Relaxed surfaces of La2Au5Ge3 (P4mm)

Miller indices refer to the conventional cell with roughly a = 4.5 Å, c = 10.6 Å. A slab's termination, or an adsorbate's site, needn't be the most stable one. Unless it was free, the lattice is the bulk crystal's, which may come from another functional.

A (103) slab (20 Au, 12 Ge and 8 La atoms), relaxed in r2SCAN with the first 20 atoms held:
40
Lattice="4.487 0 0 0 17.1176 0 0 0 25.4671" pbc="T T F"
Au 0 16.57 10.592
Au 2.244 8.11 10.718
Ge 0 14.026 10.985
Ge 2.244 5.527 11.062
La 0 2.921 11.376
La 2.244 11.48 11.377
Ge 0 8.965 11.807
Au 2.244 0.487 11.91
Au 2.244 14.805 11.978
Au 0 6.345 12.104
Au 0 13.041 13.364
Au 2.244 4.581 13.489
Ge 2.244 1.999 13.834
Ge 0 10.497 13.757
La 2.244 7.952 14.149
La 0 16.51 14.148
Ge 0 5.437 14.578
Au 2.244 11.277 14.749
Au 2.244 14.076 14.682
Au 0 2.817 14.875
Ge 0 0.294 8.188
Au 2.244 1.408 8.213
Ge 2.244 8.91 8.24
Au 0 2.986 8.267
Au 0 10.082 8.41
Au 2.244 11.773 8.385
Ge 0 12.947 8.602
La 2.244 15.205 8.785
Au 2.244 4.293 8.92
La 0 6.719 8.871
Au 0 9.206 16.115
La 0 12.775 16.675
La 2.244 4.125 16.76
Ge 0 6.575 16.891
Ge 2.244 15.035 17.052
Au 2.244 0.763 17.182
Au 2.244 7.678 17.208
Au 0 16.194 17.202
Ge 0 1.913 17.313
Au 2.244 10.606 17.469

A (103) slab (20 Au, 12 Ge and 8 La atoms), relaxed in r2SCAN with the first 14 atoms held:
40
Lattice="4.487 0 0 0 17.1176 0 0 0 26.9208" pbc="T T F"
Au 0 13.041 12.045
Au 2.244 4.581 12.171
Ge 0 10.497 12.439
Ge 2.244 1.999 12.516
La 2.244 7.952 12.83
La 0 16.51 12.83
Ge 0 5.437 13.26
Au 2.244 11.277 13.431
Au 2.244 14.076 13.364
Au 0 2.817 13.557
Au 0 9.512 14.817
Au 2.244 1.053 14.943
Ge 0 6.969 15.211
Ge 2.244 15.588 15.287
Au 2.244 3.101 8.348
Ge 0 13.873 9.642
Ge 2.244 5.425 9.701
Au 0 6.539 9.7
Au 2.244 14.99 9.697
Au 0 16.558 9.736
Au 2.244 8.257 9.811
Ge 0 9.395 10.051
La 2.244 11.685 10.25
Au 2.244 0.795 10.325
La 0 3.113 10.355
La 2.244 4.349 15.477
La 0 12.919 15.537
Ge 0 1.901 16.079
Au 2.244 10.601 16.148
Au 0 16.224 16.314
Au 2.244 7.282 16.62
Au 0 5.681 17.608
La 0 9.26 17.932
La 2.244 0.523 18.167
Ge 0 3.003 18.391
Au 2.244 4.113 18.479
Ge 2.244 11.393 18.583
Au 0 12.605 18.643
Au 2.244 14.281 18.706
Ge 0 15.429 18.787

A (102) slab (20 Au, 12 Ge and 8 La atoms), relaxed in r2SCAN with the first 15 atoms held:
40
Lattice="4.487 0 0 0 13.8688 0 0 0 28.5337" pbc="T T F"
Au 2.244 2.953 12.057
La 2.244 13.444 12.133
Au 2.244 10.009 12.161
Ge 2.244 7.548 13.015
Ge 0 11.065 13.057
Au 0 1.501 13.768
La 0 5.057 13.843
Au 0 8.558 13.872
Ge 0 12.956 14.662
Au 2.244 2.779 14.853
Au 2.244 0.049 15.479
Au 2.244 7.106 15.582
La 2.244 10.54 15.554
Ge 2.244 4.644 16.436
Ge 0 8.162 16.478
Ge 0 5.235 8.305
Au 2.244 8.814 8.289
Au 2.244 6.177 8.446
Ge 0 0.672 8.871
La 2.244 2.904 8.915
Au 2.244 13.427 9.001
Au 0 11.808 9.499
Ge 2.244 10.749 9.761
La 0 8.156 10.436
Au 0 4.282 10.693
Ge 0 1.751 11.207
Au 2.244 5.758 11.331
La 0 2.083 17.128
Au 0 12.389 17.16
Au 0 5.46 17.343
Ge 0 9.965 18.247
Au 2.244 13.786 18.234
La 2.244 7.4 18.854
Au 2.244 10.857 19.022
Ge 0 5.076 19.849
Au 2.244 4.015 20.102
La 0 12.84 20.248
Au 0 2.323 20.321
Ge 2.244 1.187 20.476
Au 0 7.373 20.965

A (112) slab (20 Au, 12 Ge and 8 La atoms), relaxed in r2SCAN with the first 20 atoms held:
40
Lattice="6.3456 0 0 0 12.332 0 0 0 25.128" pbc="T T F"
Ge 3.173 1.745 10.541
Au 3.173 8.023 10.608
Au 1.586 5.77 11.106
Au 4.759 5.77 11.106
La 0 2.787 11.166
La 0 8.953 11.166
Au 1.586 12.073 11.188
Au 4.759 12.073 11.188
Ge 3.173 3.872 11.817
Ge 3.173 10.121 11.867
Ge 0 0.112 13.261
Au 0 6.391 13.329
Au 1.586 4.137 13.826
Au 4.759 4.137 13.826
La 3.173 1.155 13.887
La 3.173 7.32 13.886
Au 1.586 10.44 13.909
Au 4.759 10.44 13.909
Ge 0 2.239 14.537
Ge 0 8.488 14.587
Ge 0 3.328 7.722
Au 0 9.604 8.194
Au 1.717 7.436 8.348
Au 4.629 7.436 8.348
Au 1.723 1.572 8.393
Au 4.623 1.572 8.393
La 3.173 4.471 8.544
La 3.173 10.717 8.68
Ge 0 5.507 8.963
Ge 0 11.978 9.008
Ge 3.173 10.8 16.022
Au 3.173 4.665 16.109
La 0 5.605 16.369
Au 1.63 2.114 16.519
Au 4.715 2.114 16.519
Au 1.72 8.397 16.506
Au 4.625 8.397 16.506
La 0 11.633 16.47
Ge 3.173 0.419 17.625
Ge 3.173 6.625 17.669

A (113) slab (25 Au, 15 Ge and 10 La atoms), relaxed in r2SCAN with the first 20 atoms held:
50
Lattice="6.3456 0 0 3.1728 14.2271 0 0 0 27.1628" pbc="T T F"
La 3.173 5.637 11.357
Ge 6.346 10.786 11.723
Au 4.759 8.696 11.975
Au 7.932 8.696 11.975
Ge 6.346 6.65 12.268
La 3.173 11.69 12.536
Au 1.586 0.402 13.047
Au 4.759 0.402 13.047
Au 3.173 2.709 12.99
Ge 6.346 12.63 13.382
La 6.346 3.515 13.715
Ge 3.173 8.664 14.081
Au 1.586 6.573 14.334
Au 4.759 6.573 14.334
Ge 3.173 4.527 14.627
La 6.346 9.567 14.894
Au 6.346 0.586 15.348
Au 4.759 12.506 15.406
Au 7.932 12.506 15.406
Ge 3.173 10.507 15.741
La 6.346 1.98 8.166
Au 1.755 4.621 8.43
Au 4.592 4.62 8.43
Ge 3.173 2.355 8.468
Au 3.175 6.982 8.572
Ge 3.173 13.01 9.081
La 6.346 7.867 9.296
Au 4.868 11.128 9.594
Au 7.823 11.128 9.594
Ge 3.172 9.111 9.83
La 6.346 13.907 10.237
Au 6.346 4.85 10.539
Au 1.629 2.523 10.71
Au 4.717 2.522 10.71
Ge 6.346 0.424 11.006
La 3.173 1.271 15.964
Ge 6.356 6.574 16.568
Au 1.667 4.489 16.794
Au 4.687 4.505 16.781
Ge 6.339 2.549 16.873
La 3.174 7.397 17.179
Au 4.833 10.088 17.671
Au 7.859 10.085 17.671
Au 6.348 12.591 17.748
La 3.175 13.127 18.184
Ge 6.344 8.212 18.502
Ge 3.189 3.739 18.732
Au 1.466 1.687 18.794
Au 4.895 1.672 18.808
Ge 3.169 0.012 19.623
